Relaxed structures from a DFT study of an O vacancy near the interface of amorphous Y2O3 on amorphous SiO2

They can include metastable forms and reference structures, such as a clean host or a free molecule. Learned potentials proposed many of the starting structures, and made any amorphous part.

A reaction's end (HO129Si35Y40, charge +1), relaxed in r2SCAN:
205
Lattice="11 0 0 0 11 0 0 0 24.2653" pbc="T T T"
Si 1.247 5.901 0.164
Y 9.087 6.667 0.387
Y 7.317 9.616 0.449
O 10.407 2.268 0.534
O 10.803 5.242 0.503
Si 4.283 0.843 0.621
O 1.251 7.436 0.722
O 6.966 7.521 0.654
O 8.745 0.234 1.018
O 2.423 5.206 1.046
O 5.676 0.202 1.065
O 5.527 4.542 1.215
Y 5.127 6.653 1.151
O 9.171 8.549 1.433
O 7.952 3.034 1.681
O 3.831 8.358 1.705
O 3.301 1.522 1.754
O 0.808 0.053 1.897
Y 3.745 3.704 2.054
Y 10.08 3.929 2.246
O 8.642 5.786 2.301
Y 7.15 1.052 2.632
O 6.887 9.627 2.628
Y 2.097 7.053 2.822
Y 10.157 9.957 2.76
O 5.552 2.636 3.089
Y 7.667 7.685 3.108
Y 6.932 4.394 3.187
O 5.897 6.421 3.286
Y 1.879 1.032 3.481
O 0.483 2.812 3.558
Y 4.817 9.41 3.634
O 3.333 5.15 3.66
O 0.525 5.722 3.798
O 0.762 8.613 3.768
O 8.895 0.494 3.954
O 8.804 3.805 4.373
O 9.056 8.73 4.431
O 6.074 0.329 4.488
O 3.394 7.894 4.479
O 3.334 10.73 4.505
O 2.938 2.505 4.909
Y 1.69 4.326 5.031
Y 10.452 7.18 4.982
Y 9.979 2.033 5.105
Y 5.074 2.149 5.155
Y 4.601 6.167 5.179
O 0.67 0.334 5.347
O 6.32 8.354 5.255
O 6.014 4.26 5.38
Y 7.629 10.202 5.369
Y 1.994 9.313 5.476
O 9.11 6.286 6.438
Y 7.953 4.431 6.506
O 2.966 5.441 6.545
O 8.346 2.152 6.648
O 0.493 3.004 6.562
O 0.675 7.844 6.685
Y 2.102 1.421 6.768
O 4.327 1.475 7.186
O 4.183 8.209 7.373
O 6.643 10.463 7.438
Y 6.412 7.928 7.468
O 2.158 10.359 7.626
O 6.601 5.805 7.961
Y 2.357 7.001 7.986
Y 10.973 9.974 8.295
Y 4.493 10.361 8.259
Y 7.69 1.173 8.421
Y 9.981 6.721 8.393
O 8.911 8.848 8.38
Y 10.902 3.24 8.647
O 9.066 4.481 8.617
Y 4.312 2.88 8.84
O 0.841 5.333 8.751
O 9.954 1.052 8.989
O 2.11 2.201 8.978
O 0.575 8.184 9.264
O 6.516 2.861 9.361
O 5.846 8.733 9.519
H 2.473 9.664 9.462
Y 7.248 4.91 9.832
O 4.603 1.028 9.907
O 3.126 9.73 10.195
O 8.581 6.843 10.339
O 2.763 6.999 10.306
Y 7.808 9.055 10.318
O 7.737 0.219 10.5
O 3.62 4.116 10.639
Y 1.64 5.197 10.724
Y 2.508 0.906 10.845
O 0.144 3.433 10.948
O 5.519 5.943 11.091
Y 4.581 7.973 11.143
Y 9.857 0.724 11.165
Y 1.198 8.529 11.265
Y 6.139 1.54 11.512
O 10.937 6.479 11.516
O 9.826 9.45 11.597
Si 9.349 6.38 11.704
Si 4.668 4.721 11.76
O 8.69 4.895 11.905
O 8.286 2.289 12.076
O 5.676 3.563 12.171
O 0.818 1.46 12.381
O 6.381 9.059 12.364
O 4.07 0.913 12.547
Si 0.454 3.016 12.496
O 3.072 8.509 12.77
Si 8.683 3.588 12.925
O 3.695 5.444 12.931
O 8.885 7.372 12.928
O 1.644 4.043 12.972
Si 9.527 8.862 13.083
O 10.199 3.347 13.453
O 0.01 8.694 13.737
Si 6.861 9.746 13.75
O 6.207 0.286 13.813
O 8.51 9.91 13.769
Si 2.387 5.205 13.864
Si 4.546 0.51 14.019
O 1.353 6.467 13.965
O 7.794 4.007 14.179
Si 3.45 8.659 14.33
O 4.085 10.098 14.608
Si 0.842 7.771 14.814
O 4.464 7.5 14.865
O 4.081 1.586 15.129
O 6.818 6.296 15.144
O 6.591 8.916 15.114
O 2.128 8.598 15.265
O 2.663 4.799 15.385
Si 7.322 4.807 15.488
Si 5.906 7.536 15.625
O 0.058 4.277 15.97
O 6.075 3.993 16.093
O 10.95 7.513 16.115
O 1.932 2.594 16.438
Si 1.61 4.163 16.447
Si 3.316 1.784 16.548
O 8.56 4.849 16.544
O 9.345 2.332 16.82
Si 9.8 3.879 16.924
O 2.852 0.422 17.268
O 6.837 1.71 17.273
O 5.765 7.485 17.253
O 4.322 2.664 17.45
Si 5.878 3.038 17.368
Si 10.563 7.898 17.645
O 9.067 8.494 17.621
Si 8.359 1.573 17.865
O 1.71 4.934 17.872
O 4.154 9.355 17.956
O 8.92 0.082 18.076
O 6.774 9.721 18.072
Si 5.56 8.688 18.334
O 0.521 8.958 18.408
O 10.318 4.059 18.46
O 10.639 6.562 18.508
Si 8.321 9.645 18.474
Si 3.429 10.662 18.56
O 6.314 3.852 18.699
Si 0.408 5.189 18.838
O 4.47 0.676 19.267
O 8.341 2.294 19.319
O 2.373 10.178 19.679
Si 7.151 3.202 19.928
O 5.589 8.425 19.937
Si 1.099 9.217 19.909
O 8.463 9.283 20.059
O 0.864 5.231 20.371
Si 4.982 1.133 20.726
O 1.411 7.817 20.686
O 6.135 2.264 20.756
O 0.037 10.04 20.823
O 7.752 4.364 20.851
O 3.294 6 21.03
Si 1.721 6.307 21.23
O 8.39 6.9 21.304
Si 8.279 8.505 21.448
Si 5.44 9.193 21.39
O 5.633 10.809 21.352
O 3.743 1.777 21.538
O 5.887 6.086 21.603
Si 7.437 5.654 21.767
Si 4.402 5.778 22.191
O 4.139 8.816 22.156
O 6.877 8.859 22.209
Si 10.682 10.024 22.409
O 4.466 4.166 22.537
O 9.404 8.962 22.564
Si 3.68 2.764 22.825
O 1.344 6.119 22.787
O 10.207 0.463 23.017
O 8.012 1.839 23.333
O 7.787 5.265 23.293
O 0.988 9.751 23.266
O 2.264 2.759 23.507
O 4.063 6.611 23.509
Y 2.857 8.706 23.905
O 4.772 2.15 23.95
Y 6.811 3.408 24.086
O 3.298 10.886 24.078
Si 9.265 1.323 24.158
Y 1.221 0.937 24.259

A reaction's end (HO129Si35Y40, charge +1), relaxed in r2SCAN:
205
Lattice="11 0 0 0 11 0 0 0 24.2653" pbc="T T T"
Si 1.234 5.898 0.154
Y 9.075 6.682 0.393
O 10.383 2.277 0.522
O 10.787 5.248 0.499
Y 7.295 9.624 0.461
Si 4.256 0.854 0.624
O 1.239 7.437 0.703
O 6.951 7.529 0.668
O 8.719 0.245 1.02
O 2.407 5.206 1.04
O 5.635 0.202 1.097
Y 5.111 6.654 1.144
O 5.508 4.545 1.214
O 9.153 8.561 1.438
O 3.262 1.549 1.737
O 7.926 3.046 1.681
O 3.816 8.364 1.688
O 0.773 0.072 1.892
Y 3.73 3.719 2.071
Y 10.047 3.935 2.237
O 8.625 5.795 2.306
Y 7.127 1.071 2.635
O 6.879 9.636 2.638
Y 2.075 7.063 2.809
Y 10.13 9.975 2.767
O 5.527 2.654 3.102
Y 7.645 7.688 3.114
Y 6.909 4.402 3.201
O 5.874 6.424 3.285
Y 1.841 1.067 3.464
O 0.447 2.837 3.557
Y 4.791 9.435 3.596
O 3.308 5.175 3.662
O 0.739 8.624 3.746
O 0.506 5.746 3.796
O 8.861 0.502 3.958
O 8.76 3.797 4.374
O 9.028 8.736 4.446
O 3.307 10.76 4.449
O 6.035 0.339 4.473
O 3.378 7.923 4.462
O 2.912 2.529 4.903
Y 1.658 4.348 5.03
Y 10.438 7.203 4.982
Y 9.945 2.044 5.104
Y 5.042 2.148 5.166
Y 4.575 6.2 5.177
O 0.631 0.342 5.322
O 6.283 8.351 5.255
O 5.975 4.276 5.412
Y 1.981 9.351 5.43
Y 7.574 10.208 5.363
O 9.162 6.218 6.425
Y 7.921 4.425 6.536
O 2.9 5.513 6.529
O 0.467 3.015 6.557
O 8.316 2.145 6.651
O 0.605 7.977 6.695
Y 2.079 1.433 6.764
O 4.288 1.473 7.192
O 4.147 8.21 7.419
O 6.587 10.451 7.427
Y 6.379 7.988 7.487
O 2.116 10.371 7.558
O 6.662 5.864 8
Y 2.309 7.055 7.995
Y 10.965 9.891 8.184
O 8.878 8.843 8.349
Y 7.629 1.146 8.398
Y 9.927 6.685 8.4
Y 4.324 10.304 8.374
Y 10.891 3.234 8.639
O 9.058 4.474 8.653
O 0.816 5.344 8.747
Y 4.297 2.898 8.82
O 9.947 1.034 8.96
O 2.105 2.191 8.981
O 6.511 2.887 9.312
O 0.513 8.193 9.261
O 5.849 8.789 9.54
O 4.617 1.083 9.93
Y 7.239 4.921 9.876
O 2.734 7.013 10.313
Y 7.818 9.061 10.335
H 0.729 10.661 10.326
O 8.612 6.857 10.362
O 3.14 9.775 10.382
O 7.735 0.24 10.504
O 3.633 4.151 10.617
Y 1.634 5.182 10.71
Y 2.619 0.84 10.873
O 0.132 3.39 10.951
Y 9.82 0.806 11.118
O 5.502 6.021 11.069
Y 4.567 8.078 11.168
Y 1.322 8.582 11.177
Y 6.154 1.59 11.512
O 10.999 6.507 11.519
O 9.892 9.535 11.584
Si 4.676 4.783 11.727
Si 9.413 6.416 11.717
O 8.301 2.337 12.03
O 8.76 4.934 11.953
O 5.74 3.65 12.087
O 0.854 1.408 12.354
O 6.427 9.078 12.372
Si 0.487 2.966 12.489
O 4.135 0.984 12.589
O 3.065 8.432 12.833
Si 8.729 3.599 12.927
O 3.696 5.44 12.926
O 8.954 7.441 12.912
O 1.655 4.021 12.958
Si 9.609 8.926 13.066
O 10.228 3.268 13.455
O 0.086 8.74 13.726
O 6.253 0.286 13.843
Si 6.92 9.753 13.759
O 8.565 9.945 13.762
Si 2.388 5.193 13.856
Si 4.598 0.512 14.048
O 1.342 6.442 13.99
O 7.826 3.979 14.184
Si 3.479 8.632 14.371
O 4.101 10.091 14.583
Si 0.867 7.777 14.812
O 4.519 7.498 14.903
O 6.868 6.286 15.149
O 6.655 8.91 15.117
O 4.141 1.569 15.176
O 2.166 8.555 15.319
O 2.688 4.769 15.367
Si 7.352 4.79 15.489
Si 5.969 7.533 15.639
O 0.086 4.25 15.961
O 6.096 3.985 16.09
O 10.928 7.55 16.089
Si 1.639 4.147 16.441
O 1.968 2.579 16.452
O 8.589 4.824 16.544
Si 3.353 1.774 16.58
O 9.374 2.309 16.822
Si 9.83 3.855 16.919
O 2.878 0.406 17.28
O 6.863 1.708 17.28
O 5.829 7.484 17.268
Si 5.907 3.038 17.375
O 4.351 2.659 17.485
Si 10.558 7.898 17.631
O 9.054 8.478 17.637
Si 8.384 1.564 17.872
O 1.737 4.931 17.858
O 4.16 9.318 17.962
O 8.94 0.071 18.084
O 6.776 9.739 18.086
Si 5.582 8.682 18.344
O 0.509 8.956 18.408
O 10.35 4.042 18.452
O 10.657 6.548 18.47
Si 8.325 9.643 18.485
Si 3.442 10.63 18.567
O 6.358 3.862 18.694
Si 0.43 5.184 18.819
O 4.493 0.631 19.276
O 8.37 2.288 19.325
O 2.373 10.161 19.678
Si 7.177 3.197 19.929
O 5.609 8.424 19.948
Si 1.089 9.213 19.908
O 8.461 9.286 20.071
O 0.873 5.23 20.355
Si 5.002 1.119 20.725
O 6.146 2.258 20.735
O 1.395 7.816 20.691
O 0.033 10.045 20.821
O 7.768 4.349 20.87
O 3.294 6.009 21.02
Si 1.718 6.305 21.224
O 8.39 6.893 21.294
Si 5.454 9.194 21.4
O 5.663 10.809 21.371
O 3.758 1.767 21.525
Si 8.283 8.496 21.452
O 5.887 6.073 21.59
Si 7.438 5.65 21.766
Si 4.4 5.774 22.18
O 4.145 8.829 22.157
O 6.883 8.845 22.223
Si 10.673 10.024 22.406
O 4.459 4.161 22.524
O 9.413 8.944 22.565
Si 3.675 2.757 22.808
O 1.339 6.102 22.778
O 10.181 0.458 23.015
O 7.986 1.843 23.333
O 7.775 5.279 23.3
O 0.981 9.764 23.263
O 2.248 2.752 23.467
O 4.063 6.61 23.496
O 4.76 2.148 23.945
Y 2.847 8.711 23.892
Y 6.792 3.42 24.084
O 3.278 10.891 24.081
Y 1.202 0.947 24.25
Si 9.242 1.325 24.152

A reaction's end (HO129Si35Y40, charge +1), relaxed in r2SCAN:
205
Lattice="11 0 0 0 11 0 0 0 24.2653" pbc="T T T"
Si 1.238 5.898 0.158
Y 9.081 6.677 0.407
O 10.402 2.275 0.538
O 10.793 5.243 0.499
Y 7.305 9.62 0.454
Si 4.274 0.858 0.601
O 1.24 7.434 0.712
O 6.957 7.522 0.66
O 8.725 0.247 1.008
O 2.413 5.204 1.041
O 5.666 0.22 1.053
Y 5.116 6.656 1.149
O 5.514 4.546 1.212
O 9.155 8.562 1.44
O 3.285 1.542 1.726
O 7.939 3.05 1.676
O 3.817 8.362 1.698
O 0.796 0.049 1.881
Y 3.741 3.713 2.075
Y 10.069 3.938 2.255
O 8.638 5.802 2.324
Y 7.134 1.064 2.623
O 6.863 9.632 2.621
Y 2.081 7.043 2.813
Y 10.149 9.961 2.768
O 5.544 2.651 3.094
Y 7.641 7.695 3.119
Y 6.925 4.402 3.197
O 5.875 6.418 3.286
Y 1.863 1.045 3.453
O 0.461 2.814 3.561
Y 4.794 9.419 3.624
O 3.31 5.161 3.67
O 0.733 8.591 3.739
O 0.508 5.708 3.784
O 8.87 0.488 3.937
O 8.785 3.787 4.37
O 9.034 8.727 4.449
O 6.044 0.33 4.466
O 3.373 7.899 4.469
O 3.304 10.736 4.475
O 2.936 2.515 4.88
Y 1.669 4.321 5.03
Y 10.431 7.165 4.973
Y 9.954 2.011 5.094
Y 5.074 2.151 5.163
Y 4.579 6.183 5.187
O 6.298 8.349 5.239
O 0.64 0.327 5.282
O 6.001 4.276 5.399
Y 1.958 9.316 5.433
Y 7.593 10.213 5.364
O 9.175 6.185 6.433
Y 7.944 4.392 6.524
O 8.252 2.088 6.59
O 0.466 2.971 6.566
O 2.933 5.435 6.552
Y 2.112 1.395 6.726
O 0.653 7.859 6.674
O 4.317 1.467 7.173
O 4.165 8.15 7.386
O 6.599 10.406 7.426
Y 6.41 7.957 7.466
O 2.12 10.345 7.538
O 6.686 5.825 7.984
Y 2.335 7.003 7.989
Y 10.984 9.905 8.248
Y 7.597 1.131 8.372
Y 9.957 6.659 8.403
O 8.88 8.778 8.354
Y 4.33 10.251 8.365
Y 10.943 3.163 8.644
O 9.086 4.401 8.663
Y 4.291 2.883 8.803
O 0.831 5.255 8.805
O 9.908 1.007 8.916
O 2.127 2.18 8.932
O 0.531 8.132 9.254
O 6.498 2.867 9.353
O 5.846 8.725 9.517
O 4.615 1.042 9.887
Y 7.254 4.904 9.854
O 2.771 6.954 10.298
Y 7.814 9.025 10.304
O 3.173 9.744 10.336
O 8.617 6.814 10.376
O 7.716 0.214 10.469
O 3.638 4.076 10.676
Y 1.681 5.182 10.739
Y 2.607 0.819 10.823
Y 9.786 0.762 11.063
O 0.28 2.904 11.107
O 5.513 5.965 11.072
Y 4.563 8.046 11.15
Y 1.309 8.614 11.17
Y 6.142 1.575 11.474
O -0.001 6.422 11.536
O 9.806 9.475 11.553
Si 9.415 6.368 11.728
Si 4.695 4.739 11.759
O 8.787 4.865 11.939
O 8.291 2.284 12.075
O 5.743 3.61 12.165
O 6.424 9.049 12.369
O 4.13 0.969 12.564
Si 0.511 2.989 12.701
O 3.077 8.444 12.826
Si 8.684 3.566 12.948
O 3.711 5.443 12.945
O 8.972 7.375 12.945
O 1.139 1.495 13.023
O 1.58 4.165 13.009
Si 9.575 8.888 13.046
O 10.178 3.249 13.54
O 0.069 8.779 13.691
Si 6.908 9.737 13.75
O 6.267 0.284 13.815
O 8.553 9.904 13.778
H 1.321 1.253 13.939
Si 2.411 5.287 13.896
Si 4.621 0.517 14.016
O 1.379 6.533 14.03
O 7.79 4.003 14.188
Si 3.469 8.666 14.363
O 4.123 10.108 14.577
Si 0.858 7.869 14.81
O 4.464 7.51 14.938
O 4.146 1.574 15.145
O 6.83 6.306 15.149
O 6.613 8.919 15.118
O 2.142 8.682 15.3
O 2.686 4.816 15.398
Si 7.327 4.817 15.494
Si 5.929 7.547 15.649
O 0.08 4.267 15.978
O 6.078 4.014 16.107
O 10.912 7.637 16.077
O 1.96 2.566 16.331
Si 1.637 4.14 16.438
Si 3.356 1.78 16.546
O 8.576 4.857 16.537
O 9.354 2.337 16.822
Si 9.809 3.885 16.929
O 2.867 0.431 17.272
O 6.84 1.729 17.277
O 5.806 7.494 17.278
Si 5.882 3.058 17.381
O 4.32 2.688 17.458
Si 10.567 7.932 17.634
O 9.053 8.482 17.677
Si 8.363 1.583 17.868
O 1.749 4.844 17.892
O 4.157 9.351 17.959
O 8.923 0.09 18.073
O 6.771 9.748 18.087
Si 5.57 8.699 18.349
O 10.726 6.56 18.424
O 0.51 8.992 18.413
O 10.318 4.072 18.464
Si 8.316 9.661 18.497
Si 3.439 10.661 18.565
O 6.318 3.867 18.712
Si 0.438 5.178 18.825
O 4.489 0.671 19.263
O 8.35 2.308 19.319
O 2.374 10.191 19.679
Si 7.159 3.211 19.938
O 5.593 8.438 19.95
Si 1.094 9.236 19.915
O 8.446 9.328 20.087
O 0.864 5.248 20.363
Si 4.987 1.139 20.726
O 1.397 7.832 20.683
O 6.146 2.264 20.755
O 0.031 10.058 20.827
O 7.757 4.375 20.858
O 3.291 6.025 21.02
Si 1.717 6.323 21.228
O 8.378 6.919 21.29
Si 5.432 9.202 21.404
O 5.626 10.818 21.368
O 3.74 1.795 21.511
Si 8.268 8.521 21.46
O 5.883 6.095 21.597
Si 7.434 5.67 21.767
Si 4.396 5.792 22.184
O 4.123 8.824 22.153
O 6.865 8.865 22.227
Si 10.672 10.035 22.413
O 4.453 4.179 22.518
O 9.398 8.97 22.572
Si 3.669 2.776 22.804
O 1.338 6.119 22.78
O 10.198 0.475 23.015
O 8.015 1.869 23.322
O 7.783 5.287 23.293
O 0.98 9.759 23.265
O 2.247 2.764 23.471
O 4.057 6.619 23.504
O 4.764 2.16 23.924
Y 2.845 8.713 23.909
Y 6.803 3.424 24.084
O 3.291 10.895 24.063
Y 1.213 0.948 24.25
Si 9.256 1.338 24.156

A reaction's end (HO129Si35Y40, charge +1), relaxed in HSE06:
205
Lattice="11 0 0 0 11 0 0 0 24.2653" pbc="T T T"
Y 1.182 0.942 0.002
Si 1.222 5.893 0.159
Y 9.04 6.681 0.403
O 10.363 2.274 0.527
O 10.763 5.28 0.523
Y 7.272 9.631 0.503
Si 4.234 0.869 0.654
O 1.274 7.431 0.699
O 6.934 7.542 0.686
O 8.687 0.252 1.028
O 2.373 5.17 1.041
O 5.606 0.211 1.142
Y 5.106 6.653 1.145
O 5.499 4.549 1.218
O 9.132 8.561 1.448
O 3.239 1.587 1.748
O 7.909 3.043 1.692
O 3.822 8.356 1.691
O 0.739 0.099 1.918
Y 3.725 3.739 2.08
Y 10.018 3.93 2.232
O 8.6 5.789 2.302
Y 7.113 1.084 2.658
O 6.871 9.639 2.669
Y 2.058 7.076 2.818
Y 10.111 9.979 2.776
O 5.519 2.67 3.113
Y 7.635 7.682 3.114
Y 6.899 4.404 3.207
O 5.87 6.423 3.278
Y 1.819 1.099 3.47
O 0.424 2.869 3.564
Y 4.766 9.445 3.579
O 3.294 5.192 3.655
O 0.724 8.645 3.744
O 0.517 5.79 3.838
O 8.847 0.506 3.982
O 8.742 3.793 4.366
O 9.012 8.726 4.441
O 3.285 10.765 4.396
O 6.019 0.364 4.482
O 3.365 7.945 4.458
O 2.901 2.544 4.911
Y 1.651 4.366 5.035
Y 10.445 7.236 5.006
Y 9.939 2.063 5.111
Y 5.023 2.172 5.165
Y 4.561 6.214 5.152
O 0.638 0.373 5.323
O 6.261 8.34 5.263
Y 7.539 10.187 5.336
O 5.975 4.292 5.412
Y 1.969 9.389 5.411
O 9.204 6.213 6.436
Y 7.926 4.454 6.536
O 2.892 5.553 6.504
O 0.472 3.03 6.558
O 8.376 2.219 6.701
O 0.614 8.033 6.691
Y 2.074 1.456 6.774
O 4.282 1.49 7.187
O 4.145 8.227 7.446
O 6.621 10.461 7.409
Y 6.35 7.998 7.492
O 2.127 10.392 7.543
O 6.682 5.89 7.997
Y 2.304 7.07 7.979
Y 10.982 9.884 8.188
Y 7.654 1.157 8.386
Y 9.925 6.694 8.416
O 8.917 8.853 8.373
Y 4.313 10.315 8.376
Y 10.868 3.251 8.625
O 9.057 4.502 8.664
O 0.813 5.355 8.728
Y 4.3 2.88 8.834
O 9.956 1.041 8.966
O 2.115 2.188 8.984
O 6.514 2.888 9.3
O 0.534 8.191 9.253
O 5.86 8.809 9.534
O 4.614 1.078 9.93
Y 7.237 4.931 9.862
O 2.74 7.017 10.295
Y 7.828 9.075 10.323
H 0.731 10.649 10.333
O 8.603 6.867 10.363
O 3.142 9.777 10.377
O 7.74 0.252 10.484
O 3.629 4.171 10.591
Y 1.634 5.191 10.681
Y 2.623 0.835 10.872
O 0.134 3.417 10.924
Y 9.819 0.802 11.109
O 5.499 6.024 11.059
Y 4.577 8.077 11.143
Y 1.342 8.569 11.159
Y 6.162 1.596 11.495
O 10.998 6.509 11.493
O 9.878 9.543 11.589
Si 4.67 4.785 11.708
Si 9.415 6.417 11.705
O 8.765 4.934 11.93
O 8.303 2.336 12.021
O 5.73 3.647 12.05
O 0.851 1.428 12.314
O 6.446 9.065 12.362
Si 0.484 2.983 12.454
O 4.152 0.981 12.577
O 3.087 8.399 12.812
Si 8.732 3.603 12.907
O 1.649 4.035 12.926
O 3.7 5.424 12.919
O 8.972 7.43 12.911
Si 9.611 8.918 13.064
O 10.231 3.273 13.428
O 0.091 8.736 13.715
O 6.262 0.266 13.831
Si 2.387 5.187 13.84
Si 6.923 9.732 13.754
O 8.566 9.92 13.776
Si 4.611 0.493 14.028
O 1.351 6.441 13.987
O 7.829 3.997 14.157
Si 3.493 8.61 14.348
O 4.117 10.066 14.54
Si 0.877 7.78 14.8
O 4.521 7.481 14.908
O 6.649 8.89 15.109
O 4.144 1.53 15.167
O 6.868 6.272 15.177
O 2.68 4.745 15.345
O 2.178 8.56 15.29
Si 7.364 4.774 15.483
Si 5.965 7.521 15.648
O 0.098 4.21 15.955
O 6.122 3.947 16.076
O 10.952 7.565 16.085
O 1.99 2.559 16.448
Si 1.649 4.12 16.429
O 8.607 4.792 16.526
Si 3.368 1.746 16.572
O 9.393 2.284 16.838
Si 9.845 3.829 16.916
O 2.883 0.389 17.283
O 6.886 1.69 17.292
O 5.822 7.481 17.276
Si 5.927 3.015 17.366
O 4.376 2.628 17.465
Si 10.579 7.897 17.627
O 9.079 8.478 17.634
O 1.748 4.908 17.843
Si 8.401 1.552 17.891
O 4.178 9.318 17.981
O 8.949 0.061 18.118
O 6.797 9.712 18.105
O 10.363 4.036 18.445
O 10.681 6.537 18.446
Si 5.591 8.671 18.362
O 0.519 8.944 18.426
Si 8.344 9.625 18.497
Si 3.445 10.623 18.575
O 6.366 3.851 18.68
Si 0.446 5.173 18.803
O 4.482 0.634 19.279
O 8.38 2.295 19.332
O 2.382 10.143 19.684
Si 7.178 3.197 19.922
Si 1.096 9.205 19.923
O 5.61 8.417 19.967
O 8.488 9.251 20.075
O 0.88 5.228 20.34
Si 5.01 1.115 20.72
O 6.148 2.254 20.719
O 1.393 7.811 20.713
O 0.052 10.049 20.837
O 7.749 4.354 20.867
O 3.281 6.005 21.039
Si 1.706 6.294 21.233
O 8.376 6.88 21.322
Si 5.479 9.197 21.414
O 5.681 10.807 21.352
O 3.774 1.752 21.531
Si 8.301 8.484 21.463
O 5.869 6.057 21.617
Si 7.42 5.638 21.78
Si 4.381 5.759 22.199
O 4.195 8.844 22.213
O 6.912 8.863 22.231
Si 10.682 10.019 22.417
O 4.43 4.149 22.537
O 9.444 8.918 22.56
Si 3.663 2.736 22.812
O 1.309 6.072 22.778
O 10.165 0.44 23.037
O 7.979 1.855 23.341
O 7.757 5.263 23.311
O 0.987 9.775 23.28
O 2.231 2.707 23.445
O 4.041 6.597 23.511
Y 2.856 8.719 23.904
O 4.747 2.142 23.958
Y 6.782 3.413 24.106
O 3.256 10.891 24.134
Si 9.226 1.323 24.159
